Relaxed structures: P-3m1 Sb2Te(0001) on P-3m1 SrMg2As2(0001)

1 cell of Sb2Te(0001) on 1 of SrMg2As2(0001), with [2-1-10] along [11-20]; the film is strained by +2.0% and +2.0% in the plane and −2.9% along its normal. The learned potential PET-MAD placed the film on the substrate, for up to three pairs of terminations. DFT then relaxed up to 6 Å on each side of the interface, with the rest of the substrate held and the rest of the film rigid, and the same atoms of each slab alone.

The interface (6 As, 6 Mg, 6 Sb, 3 Sr and 3 Te atoms), relaxed in r2SCAN+rVV10:
24
Lattice="4.402 0 0 -2.201 3.8122 0 0 0 51.2" pbc="T T F"
Mg 2.197 1.274 6.787
As -0.003 2.544 7.373
Sr 0.001 0.004 9.384
As 2.201 1.271 11.303
Mg 0 2.542 12.109
Mg 2.201 1.271 14.008
As 0 2.542 14.815
Sr 0 0 16.753
As 2.201 1.271 18.692
Mg 0 2.542 19.498
Mg 2.201 1.271 21.397
As -0.001 2.542 22.2
Sr 2.201 3.811 24.139
As 2.2 1.269 26.1
Mg -0.001 2.54 26.762
Sb 0.016 2.519 29.688
Sb 2.208 3.795 31.146
Sb 2.179 1.27 33.419
Sb -0.033 2.547 34.905
Te 4.367 0.007 37.355
Sb 2.167 1.278 39.001
Te -0.031 2.551 40.885
Sb 4.373 0.013 42.816
Te 2.172 1.282 44.451

The strained slab of P-3m1 Sb2Te(0001) alone (6 Sb and 3 Te atoms), relaxed in r2SCAN+rVV10:
9
Lattice="4.402 0 0 -2.201 3.8122 0 0 0 28" pbc="T T F"
Sb 0.044 2.496 6.563
Sb -2.161 3.769 8.061
Sb 2.205 1.246 10.348
Sb -0.002 2.52 11.835
Te 2.198 3.791 14.285
Sb 2.198 1.251 15.931
Te 0 2.524 17.814
Sb 2.204 3.798 19.746
Te 2.203 1.254 21.381

The interface (6 As, 6 Mg, 6 Sb, 3 Sr and 3 Te atoms), relaxed in r2SCAN+rVV10:
24
Lattice="4.402 0 0 -2.201 3.8122 0 0 0 51.2" pbc="T T F"
Mg 2.197 1.274 6.777
As -0.003 2.544 7.363
Sr 0.001 0.004 9.374
As 2.201 1.271 11.293
Mg 0 2.542 12.099
Mg 2.201 1.271 13.998
As 0 2.542 14.804
Sr 0 0 16.743
As 2.201 1.271 18.681
Mg 0 2.542 19.488
Mg 2.201 1.271 21.386
As 0.001 2.541 22.187
Sr -2.198 3.811 24.135
As 2.205 1.27 26.086
Mg 0.005 2.539 26.771
Te 0.003 2.579 29.712
Sb -0.016 0.053 31.348
Te 2.208 1.304 33.246
Sb -0.001 2.581 35.179
Te 0 0.039 36.825
Sb 2.2 1.308 39.276
Sb -0.004 2.577 40.747
Sb 0.006 0.046 43.02
Sb 2.207 1.312 44.496

The strained slab of P-3m1 Sb2Te(0001) alone (6 Sb and 3 Te atoms), relaxed in r2SCAN+rVV10:
9
Lattice="4.402 0 0 -2.201 3.8122 0 0 0 28" pbc="T T F"
Te 0.029 2.566 6.584
Sb -0.002 0.043 8.215
Te 2.229 1.295 10.144
Sb 0.009 2.575 12.06
Te 0.01 0.033 13.706
Sb 2.211 1.303 16.157
Sb 0.006 2.571 17.628
Sb 0.017 0.041 19.901
Sb 2.217 1.306 21.377
